Relaxed surfaces of Rh2Ni17O20 (P-1)

Miller indices refer to the conventional cell with roughly a = 5.1 Å, b = 5.2 Å, c = 14.2 Å, alpha = 93.5°, beta = 93.5°, gamma = 80.4°. A slab's termination, or an adsorbate's site, needn't be the most stable one. Unless it was free, the lattice is the bulk crystal's, which may come from another functional.

A (11-6) slab with H2O added as an adsorbate (H2Ni68O81Rh8, net moment 8 μB), relaxed in r2SCAN+U with the first 39 atoms held:
159
Lattice="6.631 0 0 0.1278 26.5043 0 0 0 20.9115" pbc="T T F"
O 6.64 6.632 5.756
O 0.003 0 6.026
Ni 2.006 0.684 6.014
O 3.977 1.089 6.028
Rh 5.872 1.987 5.963
O 1.137 2.614 6.006
Rh 0.712 4.686 5.962
Ni 4.694 5.986 6.037
O 2.73 25.11 6.04
O 5.466 4.025 6.057
O 2.653 5.531 6.084
Ni 1.939 7.374 6.091
O 4.074 8.016 6.098
Ni 6.061 8.601 6.129
O 1.366 9.33 6.096
Ni 3.387 10.001 6.067
O 5.383 10.659 6.096
Ni 0.719 11.299 6.124
O 2.721 11.972 6.133
O 0.079 13.28 6.136
O 5.406 17.22 6.139
O 2.759 18.532 6.126
Ni 4.746 19.197 6.136
O 0.109 19.851 6.107
Ni 2.096 20.512 6.12
O 4.087 21.17 6.087
Ni 6.077 21.829 6.101
O 1.436 22.485 6.073
Ni 3.419 23.148 6.084
O 5.43 23.799 6.053
Ni 0.781 24.467 6.066
Ni 4.74 25.744 6.056
Ni 4.719 12.62 6.158
Ni 2.072 13.934 6.177
O 4.071 14.592 6.158
Ni 6.06 15.254 6.175
O 1.424 15.903 6.159
Ni 3.412 16.566 6.17
Ni 0.763 17.879 6.157
O 0.74 4.519 7.942
Ni 3.949 1.32 8.033
O 5.943 1.977 7.985
Ni 1.392 2.619 8.031
O 1.984 0.644 8.087
Ni 5.301 4.003 8.071
Rh 2.642 5.309 8.091
O 4.539 5.968 8.101
O 2.157 7.334 8.15
O 3.38 9.936 8.054
Ni 1.448 22.516 8.141
O 3.438 23.176 8.141
Ni 5.428 23.834 8.127
O 0.784 24.502 8.123
Ni 2.776 25.164 8.1
O 4.772 25.815 8.125
Ni 6.756 26.481 8.083
O 3.335 3.356 8.209
Rh 4.059 7.992 8.151
O 5.993 8.764 8.179
Ni 1.408 9.291 8.173
Ni 5.336 10.65 8.189
O 0.78 11.285 8.198
Ni 2.748 11.914 8.201
O 4.692 12.604 8.243
Ni 0.093 13.276 8.203
O 2.112 13.908 8.241
Ni 4.078 14.586 8.222
O 6.064 15.249 8.248
Ni 1.432 15.903 8.23
O 3.426 16.561 8.231
Ni 5.42 17.228 8.215
O 0.784 17.889 8.213
Ni 2.77 18.551 8.195
O 4.76 19.214 8.192
Ni 0.12 19.871 8.178
O 2.111 20.533 8.177
Ni 4.1 21.195 8.158
O 6.092 21.853 8.16
O 0.007 0.019 10.177
Ni 2.001 0.668 10.181
O 4.004 1.325 10.168
Ni 5.98 1.987 10.197
O 1.314 2.66 10.167
Ni 3.337 3.297 10.209
O 5.371 3.962 10.169
Ni 0.684 4.657 10.208
O 2.654 5.285 10.217
Ni 4.727 5.922 10.222
Ni 2.025 7.281 10.237
O 4.071 7.807 10.235
O 0.094 13.215 10.205
O 1.455 22.546 10.234
Ni 3.446 23.205 10.232
O 5.437 23.863 10.22
Ni 0.795 24.526 10.214
O 2.78 25.19 10.198
Ni 4.775 25.846 10.197
Rh 6.006 8.579 10.259
O 1.276 9.238 10.262
O 5.527 10.603 10.31
Rh 0.792 11.263 10.321
Ni 4.759 12.578 10.341
O 1.443 15.931 10.324
Ni 3.441 16.595 10.319
O 5.431 17.257 10.293
Ni 0.792 17.913 10.311
O 2.784 18.579 10.289
Ni 4.77 19.242 10.283
O 0.128 19.902 10.271
Ni 2.119 20.562 10.269
O 4.106 21.225 10.251
Ni 6.098 21.882 10.253
O 0.052 6.633 10.356
Ni 2.045 13.953 10.375
O 4.105 14.6 10.389
Ni 6.111 15.247 10.384
O 2.698 12.048 10.476
Ni 0.024 0.006 12.241
Ni 4.006 1.317 12.236
Ni 1.362 2.636 12.234
O 2.011 0.67 12.252
O 5.995 1.979 12.254
O 3.354 3.291 12.276
Ni 5.345 3.95 12.252
O 0.712 4.598 12.278
Ni 2.714 5.27 12.287
O 4.681 5.911 12.316
Ni 0.047 6.567 12.343
O 2.066 7.239 12.316
Ni 4.002 7.963 12.283
O 5.989 8.551 12.314
Ni 1.49 9.193 12.32
O 0.775 11.037 12.332
Ni 2.79 18.613 12.343
Ni 0.151 19.931 12.327
O 2.132 20.594 12.339
Ni 4.121 21.25 12.309
O 6.11 21.908 12.325
Ni 1.47 22.566 12.291
O 3.456 23.227 12.305
Ni 5.45 23.88 12.275
O 0.806 24.545 12.285
Ni 2.8 25.197 12.255
O 4.789 25.857 12.273
Ni 5.365 10.572 12.364
O 4.606 12.539 12.38
O 2.294 13.956 12.394
Rh 4.206 14.58 12.439
O 6.117 15.49 12.44
Ni 1.462 15.892 12.388
O 3.454 16.573 12.368
Ni 5.463 17.341 12.355
O 0.844 17.97 12.373
O 4.77 19.28 12.356
Rh 2.716 11.878 12.452
O 3.422 9.932 12.665
H 5.549 14.819 14.301
H 4.815 13.484 14.518
O 4.665 14.443 14.501

A (11-6) slab with H2O added as an adsorbate (H2Ni68O81Rh8, net moment 8 μB), relaxed in r2SCAN+U with the first 39 atoms held:
159
Lattice="6.631 0 0 0.1278 26.5043 0 0 0 20.9115" pbc="T T F"
O 6.64 6.632 5.756
O 0.003 0 6.026
Ni 2.006 0.684 6.014
O 3.977 1.089 6.028
Rh 5.872 1.987 5.963
O 1.137 2.614 6.006
Rh 0.712 4.686 5.962
Ni 4.694 5.986 6.037
O 2.73 25.11 6.04
O 5.466 4.025 6.057
O 2.653 5.531 6.084
Ni 1.939 7.374 6.091
O 4.074 8.016 6.098
Ni 6.061 8.601 6.129
O 1.366 9.33 6.096
Ni 3.387 10.001 6.067
O 5.383 10.659 6.096
Ni 0.719 11.299 6.124
O 2.721 11.972 6.133
O 0.079 13.28 6.136
O 5.406 17.22 6.139
O 2.759 18.532 6.126
Ni 4.746 19.197 6.136
O 0.109 19.851 6.107
Ni 2.096 20.512 6.12
O 4.087 21.17 6.087
Ni 6.077 21.829 6.101
O 1.436 22.485 6.073
Ni 3.419 23.148 6.084
O 5.43 23.799 6.053
Ni 0.781 24.467 6.066
Ni 4.74 25.744 6.056
Ni 4.719 12.62 6.158
Ni 2.072 13.934 6.177
O 4.071 14.592 6.158
Ni 6.06 15.254 6.175
O 1.424 15.903 6.159
Ni 3.412 16.566 6.17
Ni 0.763 17.879 6.157
O 0.739 4.519 7.942
Ni 3.949 1.319 8.033
O 5.943 1.976 7.985
Ni 1.392 2.618 8.031
O 1.983 0.643 8.087
Ni 5.3 4.002 8.071
Rh 2.642 5.308 8.091
O 4.539 5.965 8.101
O 2.157 7.332 8.149
O 3.383 9.932 8.053
Ni 1.447 22.515 8.142
O 3.437 23.176 8.141
Ni 5.427 23.834 8.127
O 0.783 24.501 8.123
Ni 2.775 25.163 8.1
O 4.771 25.815 8.125
Ni 6.755 26.48 8.083
O 3.334 3.354 8.209
Rh 4.058 7.991 8.15
O 5.991 8.764 8.181
Ni 1.409 9.294 8.172
Ni 5.335 10.651 8.189
O 0.778 11.284 8.202
Ni 2.754 11.92 8.224
O 4.702 12.613 8.236
Ni 0.097 13.275 8.201
O 2.119 13.923 8.238
Ni 4.086 14.586 8.21
O 6.061 15.25 8.244
Ni 1.433 15.905 8.229
O 3.429 16.556 8.235
Ni 5.419 17.231 8.215
O 0.783 17.89 8.213
Ni 2.769 18.551 8.196
O 4.758 19.215 8.191
Ni 0.118 19.872 8.178
O 2.109 20.533 8.177
Ni 4.098 21.195 8.158
O 6.09 21.853 8.16
O 0.005 0.018 10.177
Ni 2 0.667 10.181
O 4.003 1.324 10.168
Ni 5.979 1.985 10.197
O 1.312 2.658 10.167
Ni 3.336 3.295 10.208
O 5.37 3.96 10.169
Ni 0.683 4.655 10.206
O 2.654 5.283 10.217
Ni 4.726 5.921 10.22
Ni 2.024 7.279 10.234
O 4.067 7.806 10.238
O 0.094 13.213 10.201
O 1.452 22.545 10.235
Ni 3.443 23.204 10.233
O 5.434 23.863 10.221
Ni 0.793 24.525 10.215
O 2.778 25.189 10.198
Ni 4.773 25.845 10.197
Rh 6.003 8.577 10.26
O 1.273 9.234 10.26
O 5.515 10.594 10.318
Rh 0.783 11.261 10.32
Ni 4.754 12.57 10.333
O 1.45 15.932 10.325
Ni 3.437 16.596 10.327
O 5.422 17.264 10.288
Ni 0.787 17.914 10.311
O 2.778 18.577 10.289
Ni 4.766 19.243 10.284
O 0.125 19.903 10.271
Ni 2.115 20.561 10.27
O 4.102 21.225 10.252
Ni 6.095 21.881 10.253
O 0.051 6.63 10.355
O 2.702 12.061 10.416
Ni 2.042 13.951 10.366
O 4.128 14.604 10.429
Ni 6.118 15.251 10.378
Ni 0.022 0.003 12.241
Ni 4.004 1.315 12.236
Ni 1.361 2.633 12.233
O 2.01 0.668 12.253
O 5.993 1.977 12.254
O 3.354 3.29 12.276
Ni 5.345 3.947 12.251
O 0.711 4.595 12.278
Ni 2.712 5.265 12.284
O 4.68 5.909 12.318
Ni 0.047 6.563 12.341
O 2.063 7.234 12.316
Ni 4.009 7.949 12.289
O 5.993 8.553 12.318
Ni 1.48 9.184 12.303
O 0.784 11.04 12.34
O 4.599 12.546 12.346
Ni 2.781 18.611 12.345
Ni 0.143 19.929 12.328
O 2.126 20.592 12.339
Ni 4.116 21.247 12.31
O 6.106 21.907 12.325
Ni 1.466 22.563 12.291
O 3.452 23.226 12.306
Ni 5.446 23.878 12.276
O 0.803 24.543 12.286
Ni 2.798 25.195 12.255
O 4.787 25.856 12.273
Ni 5.371 10.597 12.365
O 2.294 13.958 12.387
Rh 4.193 14.587 12.443
O 6.09 15.485 12.387
Ni 1.427 15.894 12.394
O 3.43 16.573 12.386
Ni 5.453 17.333 12.356
O 0.833 17.968 12.373
O 4.762 19.279 12.359
Rh 2.709 11.91 12.451
O 3.425 9.901 12.709
H 3.062 10.659 14.281
O 2.776 11.574 14.558
H 1.849 11.498 14.82

A (11-6) slab with H2O added as an adsorbate (H2Ni68O81Rh8, net moment 8 μB), relaxed in r2SCAN+U with the first 39 atoms held:
159
Lattice="6.631 0 0 0.1278 26.5043 0 0 0 20.9115" pbc="T T F"
O 6.64 6.632 5.756
O 0.003 0 6.026
Ni 2.006 0.684 6.014
O 3.977 1.089 6.028
Rh 5.872 1.987 5.963
O 1.137 2.614 6.006
Rh 0.712 4.686 5.962
Ni 4.694 5.986 6.037
O 2.73 25.11 6.04
O 5.466 4.025 6.057
O 2.653 5.531 6.084
Ni 1.939 7.374 6.091
O 4.074 8.016 6.098
Ni 6.061 8.601 6.129
O 1.366 9.33 6.096
Ni 3.387 10.001 6.067
O 5.383 10.659 6.096
Ni 0.719 11.299 6.124
O 2.721 11.972 6.133
O 0.079 13.28 6.136
O 5.406 17.22 6.139
O 2.759 18.532 6.126
Ni 4.746 19.197 6.136
O 0.109 19.851 6.107
Ni 2.096 20.512 6.12
O 4.087 21.17 6.087
Ni 6.077 21.829 6.101
O 1.436 22.485 6.073
Ni 3.419 23.148 6.084
O 5.43 23.799 6.053
Ni 0.781 24.467 6.066
Ni 4.74 25.744 6.056
Ni 4.719 12.62 6.158
Ni 2.072 13.934 6.177
O 4.071 14.592 6.158
Ni 6.06 15.254 6.175
O 1.424 15.903 6.159
Ni 3.412 16.566 6.17
Ni 0.763 17.879 6.157
O 0.74 4.519 7.942
Ni 3.949 1.32 8.033
O 5.943 1.977 7.984
Ni 1.393 2.619 8.031
O 1.984 0.644 8.087
Ni 5.301 4.003 8.071
Rh 2.643 5.31 8.091
O 4.539 5.969 8.101
O 2.158 7.334 8.15
O 3.38 9.936 8.054
Ni 1.448 22.516 8.141
O 3.438 23.176 8.14
Ni 5.428 23.834 8.127
O 0.784 24.502 8.122
Ni 2.776 25.164 8.099
O 4.772 25.815 8.125
Ni 6.756 26.481 8.082
O 3.335 3.356 8.209
Rh 4.059 7.992 8.15
O 5.993 8.764 8.179
Ni 1.408 9.291 8.172
Ni 5.336 10.65 8.188
O 0.779 11.285 8.197
Ni 2.748 11.914 8.201
O 4.692 12.604 8.242
Ni 0.093 13.276 8.202
O 2.111 13.909 8.24
Ni 4.078 14.585 8.222
O 6.064 15.25 8.249
Ni 1.432 15.903 8.23
O 3.426 16.561 8.231
Ni 5.42 17.228 8.215
O 0.783 17.889 8.213
Ni 2.77 18.551 8.195
O 4.761 19.214 8.192
Ni 0.12 19.871 8.177
O 2.111 20.533 8.177
Ni 4.1 21.195 8.157
O 6.092 21.853 8.159
O 0.007 0.019 10.176
Ni 2.001 0.669 10.181
O 4.004 1.325 10.167
Ni 5.981 1.987 10.197
O 1.314 2.66 10.166
Ni 3.338 3.297 10.209
O 5.372 3.962 10.169
Ni 0.685 4.658 10.207
O 2.654 5.286 10.217
Ni 4.728 5.923 10.222
Ni 2.026 7.281 10.237
O 4.071 7.807 10.234
O 0.093 13.217 10.205
O 1.456 22.546 10.234
Ni 3.446 23.206 10.232
O 5.437 23.864 10.22
Ni 0.795 24.527 10.214
O 2.78 25.19 10.198
Ni 4.775 25.846 10.196
Rh 6.006 8.58 10.259
O 1.276 9.239 10.262
O 5.527 10.603 10.309
Rh 0.792 11.264 10.32
Ni 4.76 12.577 10.339
O 1.44 15.93 10.325
Ni 3.441 16.594 10.319
O 5.432 17.254 10.294
Ni 0.792 17.913 10.31
O 2.784 18.578 10.288
Ni 4.771 19.241 10.282
O 0.129 19.902 10.27
Ni 2.12 20.562 10.268
O 4.107 21.225 10.251
Ni 6.098 21.882 10.252
O 0.052 6.634 10.356
Ni 2.046 13.953 10.373
O 4.103 14.599 10.388
Ni 6.109 15.246 10.385
O 2.697 12.048 10.473
Ni 0.024 0.006 12.241
Ni 4.006 1.318 12.236
Ni 1.363 2.637 12.233
O 2.012 0.67 12.252
O 5.995 1.98 12.253
O 3.355 3.292 12.275
Ni 5.346 3.951 12.252
O 0.713 4.599 12.277
Ni 2.715 5.272 12.286
O 4.682 5.912 12.316
Ni 0.047 6.568 12.342
O 2.067 7.241 12.315
Ni 4.003 7.966 12.282
O 5.99 8.552 12.313
Ni 1.492 9.196 12.319
O 0.776 11.039 12.331
Ni 2.791 18.614 12.342
Ni 0.152 19.932 12.326
O 2.133 20.595 12.338
Ni 4.122 21.251 12.308
O 6.111 21.909 12.324
Ni 1.47 22.566 12.29
O 3.456 23.228 12.304
Ni 5.45 23.881 12.274
O 0.806 24.546 12.285
Ni 2.801 25.198 12.254
O 4.789 25.858 12.272
Ni 5.365 10.573 12.363
O 4.608 12.54 12.374
O 2.298 13.96 12.392
Rh 4.21 14.582 12.438
Ni 1.465 15.894 12.387
O 3.456 16.576 12.368
Ni 5.464 17.343 12.357
O 0.845 17.971 12.372
O 4.771 19.282 12.356
Rh 2.718 11.881 12.45
O 6.117 15.491 12.454
O 3.423 9.934 12.663
H 5.57 14.87 14.248
O 4.7 14.483 14.495
H 4.874 13.532 14.561

A (11-6) slab with H2O added as an adsorbate (H2Ni68O81Rh8, net moment 8 μB), relaxed in r2SCAN+U with the first 39 atoms held:
159
Lattice="6.631 0 0 0.1278 26.5043 0 0 0 20.9115" pbc="T T F"
O 6.64 6.632 5.756
O 0.003 0 6.026
Ni 2.006 0.684 6.014
O 3.977 1.089 6.028
Rh 5.872 1.987 5.963
O 1.137 2.614 6.006
Rh 0.712 4.686 5.962
Ni 4.694 5.986 6.037
O 2.73 25.11 6.04
O 5.466 4.025 6.057
O 2.653 5.531 6.084
Ni 1.939 7.374 6.091
O 4.074 8.016 6.098
Ni 6.061 8.601 6.129
O 1.366 9.33 6.096
Ni 3.387 10.001 6.067
O 5.383 10.659 6.096
Ni 0.719 11.299 6.124
O 2.721 11.972 6.133
O 0.079 13.28 6.136
O 5.406 17.22 6.139
O 2.759 18.532 6.126
Ni 4.746 19.197 6.136
O 0.109 19.851 6.107
Ni 2.096 20.512 6.12
O 4.087 21.17 6.087
Ni 6.077 21.829 6.101
O 1.436 22.485 6.073
Ni 3.419 23.148 6.084
O 5.43 23.799 6.053
Ni 0.781 24.467 6.066
Ni 4.74 25.744 6.056
Ni 4.719 12.62 6.158
Ni 2.072 13.934 6.177
O 4.071 14.592 6.158
Ni 6.06 15.254 6.175
O 1.424 15.903 6.159
Ni 3.412 16.566 6.17
Ni 0.763 17.879 6.157
O 0.74 4.521 7.941
Ni 3.949 1.323 8.033
O 5.943 1.977 7.984
Ni 1.393 2.621 8.031
O 1.984 0.644 8.087
Ni 5.301 4.006 8.072
Rh 2.642 5.311 8.092
O 4.538 5.969 8.101
O 3.378 9.935 8.054
Ni 1.449 22.517 8.141
O 3.44 23.174 8.14
Ni 5.429 23.835 8.126
O 0.785 24.501 8.122
Ni 2.777 25.166 8.099
O 4.773 25.815 8.124
Ni 6.757 26.483 8.082
O 3.335 3.357 8.21
O 2.156 7.335 8.15
Rh 4.058 7.993 8.151
O 5.992 8.764 8.178
Ni 1.406 9.292 8.173
Ni 5.335 10.648 8.189
O 0.779 11.286 8.195
Ni 2.748 11.913 8.201
O 4.694 12.598 8.233
Ni 0.092 13.27 8.197
O 2.1 13.911 8.235
Ni 4.073 14.581 8.22
O 6.074 15.26 8.243
Ni 1.435 15.903 8.233
O 3.424 16.569 8.235
Ni 5.421 17.227 8.221
O 0.781 17.886 8.22
Ni 2.77 18.55 8.198
O 4.764 19.206 8.199
Ni 0.122 19.87 8.179
O 2.113 20.532 8.178
Ni 4.102 21.194 8.158
O 6.093 21.851 8.159
O 0.008 0.021 10.175
Ni 2.002 0.673 10.18
O 4.005 1.328 10.167
Ni 5.981 1.992 10.197
O 1.314 2.663 10.166
Ni 3.337 3.302 10.209
O 5.372 3.966 10.169
Ni 0.684 4.664 10.209
O 2.653 5.29 10.217
Ni 4.727 5.927 10.223
Ni 2.023 7.287 10.238
O 4.068 7.811 10.233
O 0.09 13.232 10.205
O 4.111 21.221 10.25
O 1.458 22.546 10.233
Ni 3.449 23.208 10.23
O 5.439 23.864 10.219
Ni 0.797 24.53 10.213
O 2.782 25.191 10.196
Ni 4.777 25.851 10.195
Rh 6.002 8.585 10.262
O 1.27 9.248 10.262
O 5.52 10.605 10.312
Rh 0.784 11.267 10.321
Ni 4.749 12.577 10.334
O 4.115 14.597 10.311
Ni 6.081 15.207 10.326
Ni 3.45 16.584 10.322
O 5.45 17.213 10.344
Ni 0.794 17.907 10.322
O 2.791 18.574 10.294
Ni 4.777 19.235 10.286
O 0.131 19.898 10.273
Ni 2.123 20.562 10.267
Ni 6.101 21.884 10.251
O 0.051 6.638 10.357
Ni 2.058 13.956 10.363
O 1.406 15.919 10.361
O 2.688 12.047 10.467
Ni 0.026 0.014 12.24
Ni 4.007 1.325 12.236
Ni 1.363 2.644 12.234
O 2.013 0.675 12.25
O 5.996 1.984 12.252
O 3.355 3.297 12.274
Ni 5.346 3.959 12.253
O 0.713 4.605 12.278
Ni 2.714 5.281 12.288
O 4.68 5.917 12.315
Ni 0.044 6.578 12.344
O 2.065 7.249 12.313
Ni 3.999 7.981 12.282
O 5.985 8.561 12.314
Ni 1.488 9.207 12.322
O 0.772 11.049 12.327
O 4.601 12.547 12.35
Ni 2.797 18.633 12.347
Ni 0.162 19.949 12.327
O 2.14 20.605 12.336
Ni 4.127 21.264 12.307
O 6.114 21.915 12.322
Ni 1.474 22.577 12.289
O 3.46 23.234 12.301
Ni 5.453 23.89 12.273
O 0.808 24.55 12.283
Ni 2.803 25.206 12.253
O 4.791 25.862 12.27
Ni 5.365 10.596 12.376
Rh 2.717 11.893 12.447
O 2.323 13.991 12.37
Ni 1.549 15.941 12.419
O 3.493 16.608 12.364
Ni 5.462 17.381 12.41
O 0.848 17.984 12.385
O 4.78 19.293 12.353
Rh 4.206 14.582 12.462
O 3.415 9.949 12.655
O 6.207 15.522 12.712
H 6.007 15.202 13.629
O 4.463 14.661 14.413
H 4.559 13.749 14.711

A (11-6) slab with NH3 added as an adsorbate (H3NNi68O80Rh8, net moment 8 μB), relaxed in r2SCAN+U with the first 39 atoms held:
160
Lattice="6.631 0 0 0.1278 26.5043 0 0 0 20.9115" pbc="T T F"
O 6.64 6.632 5.756
O 0.003 0 6.026
Ni 2.006 0.684 6.014
O 3.977 1.089 6.028
Rh 5.872 1.987 5.963
O 1.137 2.614 6.006
Rh 0.712 4.686 5.962
Ni 4.694 5.986 6.037
O 2.73 25.11 6.04
O 5.466 4.025 6.057
O 2.653 5.531 6.084
Ni 1.939 7.374 6.091
O 4.074 8.016 6.098
Ni 6.061 8.601 6.129
O 1.366 9.33 6.096
Ni 3.387 10.001 6.067
O 5.383 10.659 6.096
Ni 0.719 11.299 6.124
O 2.721 11.972 6.133
O 0.079 13.28 6.136
O 5.406 17.22 6.139
O 2.759 18.532 6.126
Ni 4.746 19.197 6.136
O 0.109 19.851 6.107
Ni 2.096 20.512 6.12
O 4.087 21.17 6.087
Ni 6.077 21.829 6.101
O 1.436 22.485 6.073
Ni 3.419 23.148 6.084
O 5.43 23.799 6.053
Ni 0.781 24.467 6.066
Ni 4.74 25.744 6.056
Ni 4.719 12.62 6.158
Ni 2.072 13.934 6.177
O 4.071 14.592 6.158
Ni 6.06 15.254 6.175
O 1.424 15.903 6.159
Ni 3.412 16.566 6.17
Ni 0.763 17.879 6.157
O 0.741 4.519 7.941
Ni 3.949 1.321 8.033
O 5.943 1.977 7.985
Ni 1.393 2.619 8.031
O 1.983 0.644 8.087
Ni 5.301 4.003 8.071
Rh 2.643 5.309 8.091
O 4.54 5.967 8.1
O 2.159 7.333 8.15
O 3.382 9.936 8.054
Ni 1.446 22.516 8.14
O 3.437 23.177 8.14
Ni 5.427 23.835 8.126
O 0.783 24.503 8.122
Ni 2.775 25.164 8.099
O 4.771 25.816 8.124
Ni 6.756 26.481 8.082
O 3.335 3.355 8.209
Rh 4.06 7.991 8.15
O 5.994 8.763 8.178
Ni 1.41 9.291 8.172
Ni 5.338 10.648 8.187
O 0.781 11.285 8.195
Ni 2.75 11.916 8.204
O 4.695 12.606 8.24
Ni 0.098 13.276 8.202
O 2.118 13.913 8.245
Ni 4.085 14.586 8.217
O 6.064 15.248 8.244
Ni 1.433 15.903 8.239
O 3.426 16.557 8.236
Ni 5.419 17.229 8.214
O 0.783 17.888 8.216
Ni 2.767 18.55 8.196
O 4.757 19.216 8.191
Ni 0.118 19.87 8.178
O 2.108 20.534 8.177
Ni 4.097 21.195 8.156
O 6.09 21.854 8.159
O 0.006 0.02 10.176
Ni 2.001 0.669 10.18
O 4.004 1.325 10.168
Ni 5.98 1.987 10.197
O 1.314 2.659 10.166
Ni 3.338 3.296 10.209
O 5.373 3.961 10.169
Ni 0.686 4.656 10.206
O 2.656 5.283 10.217
Ni 4.73 5.921 10.221
Ni 2.029 7.279 10.237
O 4.074 7.804 10.233
O 0.099 13.211 10.203
O 4.101 21.229 10.25
O 1.451 22.549 10.233
Ni 3.443 23.208 10.231
O 5.434 23.866 10.219
Ni 0.792 24.528 10.213
O 2.778 25.191 10.197
Ni 4.773 25.848 10.196
Rh 6.01 8.576 10.259
O 1.28 9.234 10.26
O 5.528 10.597 10.311
Rh 0.792 11.26 10.318
Ni 4.766 12.57 10.334
Ni 3.43 16.594 10.33
O 5.421 17.267 10.282
Ni 0.786 17.909 10.319
O 2.775 18.58 10.289
Ni 4.764 19.245 10.281
O 0.122 19.906 10.269
Ni 2.112 20.564 10.267
Ni 6.093 21.884 10.251
O 0.055 6.629 10.355
Ni 2.037 13.956 10.392
O 4.114 14.592 10.395
Ni 6.118 15.251 10.385
O 1.447 15.93 10.352
O 2.692 12.053 10.46
Ni 0.022 0.008 12.24
Ni 4.006 1.318 12.236
Ni 1.363 2.636 12.233
O 2.011 0.671 12.253
O 5.995 1.979 12.254
O 3.356 3.291 12.277
Ni 5.347 3.95 12.251
O 0.714 4.596 12.278
Ni 2.717 5.269 12.286
O 4.685 5.909 12.316
Ni 0.051 6.565 12.341
O 2.069 7.233 12.315
Ni 4.01 7.96 12.283
O 6 8.548 12.313
Ni 1.498 9.187 12.317
O 0.789 11.032 12.329
Ni 5.44 17.337 12.338
Ni 2.776 18.625 12.335
Ni 0.138 19.94 12.323
O 2.125 20.604 12.339
Ni 4.114 21.256 12.306
O 6.104 21.915 12.325
Ni 1.464 22.571 12.288
O 3.451 23.232 12.305
Ni 5.445 23.884 12.274
O 0.803 24.548 12.286
Ni 2.798 25.2 12.254
O 4.787 25.859 12.274
Ni 5.377 10.571 12.369
Rh 2.738 11.86 12.439
O 4.61 12.535 12.351
O 2.309 13.896 12.414
Rh 4.182 14.577 12.441
O 6.047 15.47 12.379
O 3.465 16.585 12.382
O 0.817 18 12.383
O 4.753 19.289 12.36
Ni 1.421 15.912 12.496
O 3.436 9.911 12.666
N 1.422 15.689 14.539
H 1.2 14.705 14.648
H 2.325 15.853 14.969
H 0.72 16.236 15.023
